Relaxed surfaces of MgHfZr4N6 (C2/m)

Miller indices refer to the conventional cell with roughly a = 10.2 Å, b = 4.5 Å, c = 6.4 Å, beta = 108.4°. A slab's termination, or an adsorbate's site, needn't be the most stable one. Unless it was free, the lattice is the bulk crystal's, which may come from another functional.

A (010) slab (5 Hf, 5 Mg, 30 N and 20 Zr atoms), relaxed in r2SCAN:
60
Lattice="6.4081 0 0 -3.2127 9.6756 0 0 0 24.0814" pbc="T T F"
N -1.606 4.838 7.429
Mg 0 0 7.512
N 1.634 1.588 7.484
N 4.771 1.597 7.501
N 1.598 4.838 7.485
N -1.576 8.079 7.501
N 1.561 8.088 7.484
Hf 3.204 0 7.615
Zr -0.007 3.224 7.602
Zr 3.202 3.263 7.6
Zr -0.006 6.413 7.6
Zr 3.202 6.452 7.602
N 3.204 0 9.749
Hf -1.606 4.838 9.747
N 0 0 9.789
Zr 1.563 1.606 9.777
Zr 4.838 1.558 9.789
N 0.002 3.27 9.758
N 3.191 3.258 9.754
Mg 1.598 4.838 9.787
N 0.005 6.417 9.754
N 3.193 6.406 9.758
Zr -1.642 8.117 9.789
Zr 1.633 8.069 9.777
Mg 0 0 12.041
Hf 3.204 0 12.041
N 1.617 1.572 12.041
N 4.795 1.585 12.041
Zr 0.005 3.214 12.041
Zr 3.193 3.299 12.041
N -1.606 4.838 12.041
N 1.598 4.838 12.041
Zr 0.002 6.377 12.041
Zr 3.19 6.462 12.041
N -1.6 8.091 12.041
N 1.579 8.104 12.041
N 0 0 14.292
N 3.204 0 14.332
Zr 1.563 1.606 14.304
Zr 4.838 1.558 14.292
N 0.002 3.27 14.324
N 3.191 3.258 14.327
Hf -1.606 4.838 14.334
Mg 1.598 4.838 14.295
N 0.005 6.417 14.327
N 3.193 6.406 14.324
Zr -1.642 8.117 14.292
Zr 1.633 8.069 14.304
Hf 3.204 0 16.466
Zr -0.007 3.224 16.48
Zr 3.202 3.263 16.481
Zr -0.006 6.413 16.481
Zr 3.202 6.452 16.48
Mg 0 0 16.569
N 1.634 1.588 16.597
N 4.771 1.597 16.58
N 1.598 4.838 16.596
N -1.576 8.079 16.58
N 1.561 8.088 16.597
N -1.606 4.838 16.652

A (20-1) slab (3 Hf, 3 Mg, 18 N and 12 Zr atoms), relaxed in r2SCAN with the first 12 atoms held:
36
Lattice="4.5407 0 0 2.2704 6.8223 0 0 0 26.4166" pbc="T T F"
N 2.27 2.325 12.044
Zr 2.27 0.031 12.076
Zr 4.541 2.273 12.06
Hf 2.27 4.563 12.068
N 4.541 4.563 12.068
N 2.27 6.802 12.092
Mg 0 0 14.34
N 2.27 0 14.34
N 2.27 4.57 14.317
Zr 4.541 4.598 14.307
Zr 2.27 2.225 14.373
N 4.541 2.252 14.363
N 4.541 0.036 7.452
N 2.27 2.279 7.536
N 4.541 4.609 7.462
Hf 2.27 0.038 7.659
Zr 4.541 2.308 7.654
Zr 2.27 4.58 7.654
N 2.27 0.07 9.764
Zr 4.541 0.069 9.793
Mg 2.27 2.298 9.826
N 4.541 2.298 9.796
N 2.27 4.53 9.818
Zr 4.541 4.532 9.803
N 4.541 0.012 16.642
Hf 4.541 2.287 16.595
Zr 2.27 4.517 16.592
N 4.541 4.496 16.619
Zr 4.541 6.779 16.612
N 2.27 2.24 16.659
Zr 2.27 2.287 18.785
Zr 2.27 6.722 18.82
N 4.541 2.212 18.865
N 2.27 4.534 18.897
Mg 4.541 4.527 18.856
N 4.541 6.806 18.916

A (010) slab (4 Hf, 4 Mg, 24 N and 16 Zr atoms), relaxed in RPBE:
48
Lattice="6.4654 0 0 -3.2413 9.7591 0 0 0 21.8688" pbc="T T F"
N 1.612 4.88 7.429
N 1.643 1.615 7.497
N 4.818 1.611 7.507
N -1.621 4.88 7.465
N -1.594 8.148 7.507
N 1.581 8.144 7.497
Mg 0 0 7.554
Hf 3.233 0 7.635
Zr 0.003 3.235 7.607
Zr 3.222 3.284 7.609
Zr 0.002 6.475 7.609
Zr 3.221 6.524 7.607
N 3.233 0 9.731
N 0.009 3.299 9.701
N 3.22 3.307 9.698
N 0.004 6.452 9.698
N 3.215 6.46 9.701
N 0 0 9.817
Hf -1.621 4.88 9.839
Mg 1.612 4.88 9.778
Zr 1.591 1.615 9.859
Zr 4.879 1.578 9.852
Zr 1.633 8.145 9.859
Zr -1.655 8.182 9.852
Hf 3.233 0 12.03
Zr 0.021 3.265 12.009
Zr 3.198 3.302 12.017
Zr 0.026 6.457 12.017
Zr 3.203 6.494 12.009
Mg 0 0 12.09
N -1.621 4.88 12.138
N 1.612 4.88 12.052
N 1.603 1.581 12.168
N 4.858 1.572 12.171
N -1.634 8.187 12.171
N 1.621 8.178 12.168
Hf -1.621 4.88 14.234
Zr 1.609 1.644 14.261
Zr 4.856 1.595 14.26
Mg 1.612 4.88 14.315
Zr 1.615 8.115 14.261
Zr -1.632 8.164 14.26
N 0 0 14.439
N 3.233 0 14.403
N -0.031 3.265 14.372
N 3.259 3.268 14.362
N -0.035 6.491 14.362
N 3.255 6.495 14.372

A (010) slab with H added as an adsorbate (1 H, 4 Hf, 4 Mg, 24 N and 16 Zr atoms), relaxed in RPBE with the first 24 atoms held:
49
Lattice="6.4654 0 0 3.224 9.7591 0 0 0 21.8688" pbc="T T F"
N 1.643 1.615 6.247
N 1.612 4.88 6.179
N 4.845 4.88 6.215
N 8.046 8.144 6.247
Mg 0 0 6.304
N 4.818 1.611 6.257
N 4.871 8.148 6.257
Hf 3.233 0 6.385
Zr 6.469 3.235 6.357
Zr 3.222 3.284 6.359
Zr 3.221 6.524 6.357
Zr 6.468 6.475 6.359
N 3.22 3.307 8.448
N 6.47 6.452 8.448
N 3.233 0 8.481
N 6.475 3.299 8.451
Mg 1.612 4.88 8.528
N 3.215 6.46 8.451
N 0 0 8.567
Zr 1.591 1.615 8.609
Zr 4.879 1.578 8.602
Hf 4.845 4.88 8.589
Zr 8.098 8.145 8.609
Zr 4.81 8.182 8.602
Mg 0 0 10.849
Hf 3.232 0 10.783
Zr 3.228 3.324 10.782
Zr 6.459 3.283 10.776
N 1.612 4.879 10.815
Zr 6.461 6.435 10.783
Zr 3.229 6.476 10.776
N 1.61 1.596 10.925
N 4.856 1.574 10.929
N 4.844 4.879 10.885
N 4.833 8.185 10.929
N 8.079 8.163 10.925
Zr 1.608 1.648 13.014
Zr 4.855 1.597 13.025
Zr 8.081 8.111 13.014
Zr 4.834 8.161 13.024
N 3.232 -0.001 13.146
N 3.251 3.248 13.079
N 6.444 3.245 13.091
Mg 8.076 4.879 13.096
N 3.245 6.513 13.091
N 6.438 6.512 13.078
N 0 0 13.18
Hf 4.843 4.879 13.241
H 4.847 4.88 15.158

A (010) slab with H added as an adsorbate (1 H, 4 Hf, 4 Mg, 24 N and 16 Zr atoms), relaxed in RPBE with the first 24 atoms held:
49
Lattice="6.4654 0 0 3.224 9.7591 0 0 0 21.8688" pbc="T T F"
N 1.643 1.615 6.247
N 1.612 4.88 6.179
N 4.845 4.88 6.215
N 8.046 8.144 6.247
Mg 0 0 6.304
N 4.818 1.611 6.257
N 4.871 8.148 6.257
Hf 3.233 0 6.385
Zr 6.469 3.235 6.357
Zr 3.222 3.284 6.359
Zr 3.221 6.524 6.357
Zr 6.468 6.475 6.359
N 3.22 3.307 8.448
N 6.47 6.452 8.448
N 3.233 0 8.481
N 6.475 3.299 8.451
Mg 1.612 4.88 8.528
N 3.215 6.46 8.451
N 0 0 8.567
Zr 1.591 1.615 8.609
Zr 4.879 1.578 8.602
Hf 4.845 4.88 8.589
Zr 8.098 8.145 8.609
Zr 4.81 8.182 8.602
Hf 3.206 0.039 10.798
Zr 6.504 3.232 10.773
Zr 3.193 3.291 10.786
N 1.611 4.877 10.807
Zr 3.207 6.498 10.757
Zr 6.488 6.456 10.764
Mg 0.015 0.024 10.869
N 1.622 1.602 10.911
N 4.854 1.581 10.935
N 4.849 4.87 10.894
N 4.837 8.187 10.929
N 8.076 8.173 10.917
Zr 4.856 1.597 13.04
Hf 4.853 4.883 12.986
Zr 8.086 8.116 13.004
Zr 4.833 8.169 13.024
N 3.273 3.277 13.068
N 6.428 3.276 13.106
Mg 1.615 4.883 13.082
N 3.259 6.501 13.112
N 6.43 6.502 13.096
N 6.47 9.754 13.109
N 9.677 9.755 13.154
Zr 1.607 1.667 13.25
H 1.709 1.605 15.204
